Relaxed structures: Fd-3m ZnRh2O4(100) on F-43m TaRuSb(100)

1 cell of ZnRh2O4(100) on 2 of TaRuSb(100), with [01-1] along [001]; the film is strained by +2.1% and +2.1% in the plane and −2.5% along its normal. The learned potential PET-MAD placed the film on the substrate, for up to three pairs of terminations. DFT then relaxed up to 6 Å on each side of the interface, with the rest of the substrate held and the rest of the film rigid, and the same atoms of each slab alone.

The interface (44 O, 22 Rh, 16 Ru, 16 Sb, 16 Ta and 11 Zn atoms), relaxed in r2SCAN+rVV10:
125
Lattice="4.342 4.342 0 -4.342 4.342 0 0 0 60.48" pbc="T T F"
Ru 0 6.51 6.58
Sb 0 0.266 7.594
Sb -0.002 4.067 7.593
Ta -2.034 6.514 7.922
Ta 2.028 6.514 7.923
Ru -2.171 4.342 9.348
Ru 2.17 4.343 9.346
Ta -0.001 0.015 10.836
Ta -0.001 4.331 10.835
Sb -2.167 6.513 10.893
Sb 2.165 6.512 10.892
Ru 0 2.171 12.388
Ru 0 6.513 12.388
Sb 0 0 13.923
Ta -2.171 2.171 13.923
Ta 2.171 2.171 13.923
Sb 0 4.342 13.923
Ru -2.171 4.342 15.458
Ru 2.171 4.342 15.458
Ta 0 0 16.993
Sb -2.171 2.171 16.993
Sb 2.171 2.171 16.993
Ta 0 4.342 16.993
Ru 0 2.171 18.528
Ru 0 6.513 18.528
Sb 0 0 20.064
Ta -2.171 2.171 20.064
Ta 2.171 2.171 20.064
Sb 0 4.342 20.064
Ru -2.171 4.342 21.599
Ru 2.171 4.342 21.599
Ta 0 0 23.134
Sb -2.171 2.171 23.134
Sb 2.171 2.171 23.134
Ta 0 4.342 23.134
Ru 0 2.171 24.669
Ru 0 6.513 24.669
Sb 0.002 4.344 26.203
Ta -2.168 6.511 26.225
Ta 2.168 6.511 26.197
Sb 0 8.682 26.202
Ru 2.172 4.296 27.754
Ru -2.183 4.384 27.751
Sb 2.157 6.513 29.151
Ta 0.045 0.103 29.321
Ta 0.048 4.199 29.315
Sb -2.005 6.511 29.392
Ru -0.095 2.177 30.602
Rh 0.331 6.57 30.953
O 0.542 4.605 31.09
O -3.94 4.195 31.202
Zn -2.666 5.37 32.187
Rh -1.726 2.107 32.874
O 0.358 2.261 32.96
O -1.523 4.18 33.04
Rh 0.527 4.33 33.056
O 2.502 4.45 33.073
O 0.574 6.363 33.08
Zn -0.663 7.617 34.048
O -1.568 2.22 35.002
Rh 0.479 2.099 35.061
O 0.377 4.144 35.057
Rh -1.676 4.263 35.065
O -3.724 4.395 35.088
O -1.807 6.319 35.086
Zn 1.594 5.365 36.073
O 0.606 1.987 37.091
Rh -3.851 4.266 37.124
O -1.793 4.374 37.09
Rh -1.68 6.437 37.125
O 2.777 4.157 37.159
O 0.377 6.544 37.158
Zn -0.595 3.18 38.161
O -1.786 1.978 39.233
O -3.958 4.15 39.164
Rh 2.665 4.265 39.197
O 0.602 4.38 39.232
Rh 0.493 6.436 39.197
O -1.569 6.55 39.164
Zn -2.764 5.351 40.234
O 2.549 4.374 41.236
O 0.606 6.329 41.237
Rh -1.68 2.095 41.27
O 0.377 2.202 41.304
O -1.564 4.157 41.305
Rh 0.491 4.266 41.27
Zn -0.595 7.522 42.307
Rh 0.493 2.094 43.343
O -1.569 2.208 43.31
O 0.384 4.15 43.31
Rh -1.677 4.265 43.343
O -3.74 4.38 43.378
O -1.786 6.321 43.379
Zn 1.578 5.351 44.38
O 0.606 1.987 45.383
Rh -3.851 4.266 45.416
O -1.793 4.374 45.382
Rh -1.68 6.437 45.416
O 0.377 6.544 45.45
O 2.777 4.157 45.451
Zn -0.595 3.18 46.453
O -1.786 1.978 47.525
O -3.958 4.15 47.456
Rh 2.665 4.265 47.489
O 0.602 4.38 47.524
Rh 0.493 6.436 47.489
O -1.569 6.55 47.456
Zn -2.751 5.343 48.532
O 2.547 4.371 49.526
O 0.614 6.308 49.523
Rh -1.679 2.093 49.554
O 0.366 2.224 49.57
O -1.552 4.142 49.574
Rh 0.488 4.256 49.564
Zn -0.69 7.388 50.563
O -1.868 6.234 51.54
Rh 0.479 1.995 51.621
O -1.585 2.162 51.571
O 0.355 4.083 51.627
O -3.795 4.334 51.613
Rh -1.732 4.238 51.667
Zn 1.772 5.046 52.485
O -2.182 4.291 53.528
Rh -3.988 4.589 53.602
O 2.888 4.628 53.902

The strained slab of Fd-3m ZnRh2O4(100) alone (44 O, 22 Rh and 11 Zn atoms), relaxed in r2SCAN+rVV10:
77
Lattice="4.342 4.342 0 -4.342 4.342 0 0 0 38.4" pbc="T T F"
O -3.406 3.957 7.643
Rh 0.871 6.473 7.889
O 0.586 4.649 7.975
Zn -3.081 5.112 9.048
Rh 0.501 4.29 9.834
Rh -1.754 2.091 9.907
O 0.358 2.218 9.898
O -1.57 4.166 9.933
O 0.586 6.366 9.862
O 2.483 4.433 10.03
Zn -0.669 7.589 10.957
Rh 0.539 2.077 11.948
O -1.488 2.196 11.926
O 0.417 4.116 11.934
Rh -1.625 4.244 11.952
O -3.686 4.355 11.974
O -1.749 6.286 11.988
Zn 1.632 5.3 12.97
O 0.67 1.954 13.987
Rh -3.787 4.234 14.021
O -1.729 4.342 13.986
Rh -1.616 6.404 14.021
O 2.841 4.125 14.055
O 0.441 6.512 14.054
Zn -0.531 3.148 15.057
O -1.722 1.946 16.129
O -3.894 4.117 16.06
Rh 2.729 4.233 16.093
O 0.666 4.347 16.128
Rh 0.557 6.403 16.093
O -1.505 6.518 16.06
Zn -2.7 5.319 17.13
O 2.613 4.342 18.132
O 0.67 6.296 18.133
Rh -1.616 2.062 18.166
O 0.441 2.17 18.2
O -1.501 4.125 18.201
Rh 0.555 4.234 18.166
Zn -0.531 7.49 19.203
Rh 0.557 2.061 20.239
O -1.505 2.176 20.206
O 0.448 4.117 20.206
Rh -1.613 4.233 20.239
O -3.676 4.347 20.274
O -1.722 6.288 20.275
Zn 1.642 5.319 21.276
O 0.67 1.954 22.279
O 2.841 4.125 22.347
Rh -3.787 4.234 22.312
O -1.729 4.342 22.278
Rh -1.616 6.404 22.312
O 0.441 6.512 22.346
Zn -0.531 3.148 23.349
O -1.722 1.946 24.421
O -3.894 4.117 24.352
Rh 2.729 4.233 24.385
O 0.666 4.347 24.42
Rh 0.557 6.403 24.385
O -1.505 6.518 24.352
Zn -2.687 5.31 25.428
Rh -1.615 2.06 26.45
O 2.611 4.339 26.422
O 0.678 6.276 26.419
O 0.43 2.192 26.466
O -1.488 4.109 26.471
Rh 0.552 4.224 26.46
Zn -0.626 7.356 27.459
O -1.804 6.201 28.436
Rh 0.543 1.963 28.517
O -1.522 2.13 28.467
O 0.419 4.05 28.523
O -3.731 4.302 28.509
Rh -1.668 4.206 28.564
Zn 1.836 5.014 29.381
O -2.118 4.259 30.424
Rh -3.924 4.557 30.498
O 2.952 4.596 30.798
